Relaxed surfaces of NaSrSbO4 (P21/c)

Miller indices refer to the conventional cell with roughly a = 5.4 Å, b = 6.2 Å, c = 11.6 Å, beta = 90.3°. A slab's termination, or an adsorbate's site, needn't be the most stable one. Unless it was free, the lattice is the bulk crystal's, which may come from another functional.

A (100) slab (8 Na, 32 O, 8 Sb and 8 Sr atoms), relaxed in r2SCAN:
56
Lattice="6.2618 0 0 0 11.5186 0 0 0 25.3403" pbc="T T F"
O 0.373 5.116 7.468
O 2.757 10.876 7.468
O 5.189 0.967 7.894
O 4.204 6.727 7.894
Na 2.769 4.983 8.067
Na 0.362 10.742 8.067
Sr 0.366 2.821 8.304
Sr 2.765 8.58 8.304
Sb 3.432 0.721 8.598
Sb 5.961 6.48 8.598
O 2.829 2.55 8.666
O 0.302 8.309 8.666
O 1.715 0.156 9.8
O 1.416 5.915 9.8
O 4.214 0.386 10.398
O 5.178 6.145 10.398
O 6.077 3.443 10.539
O 3.315 9.202 10.539
Na 0.08 0.951 11.292
Sr 3.766 2.952 11.32
Sb 0.435 5.118 11.342
Na 3.051 6.71 11.292
Sr 5.627 8.711 11.32
Sb 2.696 10.877 11.342
O 1.998 4.354 12.185
O 1.132 10.113 12.185
O 2.349 1.121 12.411
O 0.782 6.88 12.411
O 5.48 4.824 12.929
O 3.913 10.584 12.929
O 5.129 1.591 13.156
O 4.263 7.35 13.156
Sb 3.566 0.827 13.998
Sr 0.635 2.994 14.02
Na 3.211 4.994 14.048
Sb 5.827 6.586 13.998
Sr 2.496 8.753 14.02
Na 6.181 10.753 14.048
O 2.946 2.503 14.801
O 0.184 8.262 14.801
O 1.084 5.559 14.942
O 2.047 11.318 14.942
O 4.547 0.03 15.541
O 4.846 5.789 15.541
O 5.96 3.396 16.674
Sb 0.301 5.225 16.743
O 3.433 9.155 16.674
Sb 2.83 10.984 16.743
Sr 3.497 3.124 17.036
Sr 5.896 8.883 17.036
Na 5.9 0.962 17.273
Na 3.493 6.721 17.273
O 2.058 4.978 17.447
O 1.073 10.737 17.447
O 3.504 0.829 17.872
O 5.888 6.588 17.872

A (011) slab (8 Na, 32 O, 8 Sb and 8 Sr atoms), relaxed in r2SCAN:
56
Lattice="5.3389 0 0 -0.1337 13.1099 0 0 0 25.84" pbc="T T F"
Na 1.948 10.186 7.573
O 2.139 4.534 7.847
Na 1.282 2.373 8.102
Sr 3.785 6.489 8.264
O 3.228 8.863 8.787
O 0.878 0.276 8.875
O 2.994 11.688 8.964
O 0.682 6.562 9.084
O 0.376 10.437 9.059
O 5.001 3.736 9.231
Sr 3.945 0.882 9.638
Sb 1.351 4.815 9.571
Sb 3.972 10.214 9.997
Sb 1.288 11.969 10.081
O 2.368 3.114 10.221
O 3.049 5.647 10.39
Sr 1.454 8.157 10.746
Sb 4.042 3.928 11.039
O 2.29 10.488 11.145
O 4.9 11.764 11.119
O 4.507 8.845 11.258
O 2.194 0.091 11.37
O 0.412 4.909 11.417
O 4.597 2.135 11.573
Sr 1.571 2.222 12.424
Na 3.972 6.638 12.37
Na 4.068 0.186 12.745
O 3.281 4.289 12.772
O 2.058 7.675 13.068
Na 1.271 11.778 13.095
Sr 3.768 9.742 13.416
Na 1.367 5.326 13.47
O 0.742 9.828 14.267
O 4.926 7.055 14.423
O 3.145 11.873 14.47
O 0.832 3.119 14.582
O 0.439 0.199 14.721
O 3.049 1.476 14.695
Sb 1.297 8.035 14.801
Sr 3.885 3.807 15.094
O 2.29 6.316 15.45
O 2.971 8.85 15.619
Sb 1.367 1.749 15.843
Sb 3.917 13.105 15.759
Sr 1.394 11.081 16.202
Sb 3.988 7.149 16.269
O 0.338 8.227 16.609
O 4.963 1.526 16.781
O 4.657 5.402 16.755
O 2.345 0.276 16.876
O 4.461 11.688 16.965
O 2.111 3.101 17.053
Sr 1.554 5.474 17.576
Na 4.057 9.59 17.738
O 3.2 7.43 17.993
Na 3.391 1.777 18.266

A (102) slab (12 Na, 48 O, 12 Sb and 12 Sr atoms), relaxed in r2SCAN:
84
Lattice="6.2618 0 0 0 15.6154 0 0 0 26.3737" pbc="T T F"
Na 0.692 6.156 7.361
Na 2.439 13.964 7.361
O 2.489 7.435 7.82
O 0.642 15.243 7.82
O 3.339 2.614 8.102
O 6.053 10.422 8.102
Sr 5.454 1.627 8.465
O 5.22 7.084 8.457
Sr 3.938 9.435 8.465
O 4.172 14.891 8.457
Sb 3.528 6.335 9.002
Sb 5.864 14.143 9.002
O 1.874 5.113 9.073
O 1.257 12.921 9.073
Sb 2.724 3.388 9.717
Sb 0.407 11.195 9.717
O 1.037 2.434 9.814
O 4.332 4.711 9.754
O 2.094 10.241 9.814
O 5.061 12.518 9.754
Sr 2.361 0.099 10.046
Sr 0.77 7.907 10.046
O 3.197 7.369 10.569
O 6.196 15.177 10.569
Na 0.126 4.536 10.724
Na 3.005 12.343 10.724
O 3.815 1.985 10.765
O 5.578 9.792 10.765
Na 6.169 1.578 11.668
O 2.408 3.986 11.687
Na 3.224 9.386 11.668
O 0.723 11.794 11.687
O 0.001 6.618 12.017
O 3.13 14.426 12.017
O 5.23 3.57 12.507
Sr 3.932 5.909 12.451
O 4.163 11.378 12.507
Sr 5.461 13.717 12.451
Sb 3.548 2.638 12.707
Sb 5.845 10.446 12.707
O 1.889 1.409 12.872
O 1.241 9.217 12.872
O 4.372 0.981 13.502
O 5.02 8.788 13.502
Sb 0.417 7.559 13.667
Sb 2.714 15.367 13.667
Sr 0.801 4.288 13.923
O 2.099 6.628 13.867
Sr 2.33 12.096 13.923
O 1.032 14.435 13.867
O 3.132 3.58 14.357
O 6.261 11.388 14.357
Na 0.093 0.812 14.706
O 5.539 6.211 14.686
Na 3.038 8.62 14.706
O 3.854 14.019 14.686
O 2.447 0.405 15.609
Na 3.256 5.662 15.649
O 0.684 8.213 15.609
Na 6.136 13.47 15.649
O 0.066 2.828 15.804
O 3.065 10.636 15.804
Sr 3.901 2.291 16.328
Sr 5.492 10.098 16.328
O 1.201 5.487 16.62
O 4.168 7.764 16.56
O 1.93 13.295 16.62
O 5.225 15.572 16.56
Sb 5.855 6.81 16.657
Sb 3.538 14.618 16.657
O 5.005 5.084 17.3
O 4.388 12.892 17.3
Sb 0.397 3.862 17.372
Sb 2.734 11.67 17.372
Sr 0.807 0.763 17.908
O 2.089 3.114 17.916
Sr 2.323 8.57 17.908
O 1.042 10.922 17.916
O 0.208 7.584 18.271
O 2.922 15.391 18.271
O 5.62 2.762 18.553
O 3.773 10.57 18.553
Na 3.823 4.041 19.013
Na 5.57 11.849 19.013

A (10-2) slab (12 Na, 48 O, 12 Sb and 12 Sr atoms), relaxed in r2SCAN:
84
Lattice="6.2618 0 0 0 15.7972 0 0 0 26.5965" pbc="T T F"
O 6.083 7.546 7.507
O 3.31 15.444 7.507
Na 5.352 1.414 7.882
Na 4.041 9.313 7.882
O 2.532 2.423 8.347
O 0.599 10.321 8.347
Sr 0.647 5.155 8.365
Sr 2.484 13.053 8.365
Sb 2.55 0.515 8.99
O 5.307 3.464 8.95
Sb 0.581 8.413 8.99
O 4.086 11.363 8.95
O 2.917 5.11 9.181
O 0.214 13.009 9.181
O 0.678 0.551 9.341
O 2.453 8.45 9.341
Sb 3.551 3.406 9.767
Sb 5.842 11.304 9.767
O 0.242 6.826 10.134
O 2.889 14.725 10.134
O 3.917 1.374 10.225
O 5.475 9.273 10.225
Sr 3.932 6.878 10.501
Sr 5.461 14.777 10.501
Na 6.189 2.233 10.788
Na 3.204 10.132 10.788
O 1.991 3.204 11.149
O 1.14 11.103 11.149
O 4.416 3.994 11.55
O 4.977 11.893 11.55
Na 0.182 5.219 11.833
Na 2.949 13.117 11.833
Sr 2.528 0.532 12.291
O 2.453 5.976 12.307
Sr 0.603 8.431 12.291
O 0.678 13.875 12.307
Sb 2.802 4.013 12.815
Sb 0.329 11.911 12.815
O 0.15 0.707 12.853
O 5.175 6.874 12.888
O 2.981 8.606 12.853
O 4.217 14.772 12.888
O 3.281 2.356 13.743
O 1.086 4.088 13.708
O 6.112 10.254 13.743
O 2.044 11.987 13.708
Sb 3.459 6.949 13.782
Sb 5.933 14.848 13.782
Sr 5.659 2.531 14.306
O 3.809 4.986 14.29
Sr 3.734 10.43 14.306
O 5.583 12.884 14.29
Na 6.08 5.743 14.763
Na 3.313 13.642 14.763
O 1.846 6.967 15.047
O 1.285 14.866 15.047
O 4.271 7.758 15.448
O 5.122 15.656 15.448
Na 3.058 0.83 15.809
Na 0.073 8.729 15.809
Sr 2.33 4.084 16.096
Sr 0.801 11.982 16.096
O 0.786 1.689 16.371
O 2.345 9.588 16.371
O 6.02 4.136 16.462
O 3.373 12.034 16.462
Sb 2.711 7.556 16.83
Sb 0.42 15.455 16.83
O 3.809 2.512 17.256
O 5.584 10.411 17.256
O 3.345 5.852 17.415
O 6.048 13.751 17.415
Sb 5.681 2.548 17.606
O 0.955 7.498 17.646
Sb 3.712 10.447 17.606
O 2.176 15.396 17.646
O 5.663 0.641 18.249
Sr 5.615 5.807 18.232
O 3.73 8.539 18.249
Sr 3.778 13.706 18.232
Na 2.221 1.649 18.714
Na 0.91 9.548 18.714
O 0.179 3.416 19.089
O 2.952 11.315 19.089
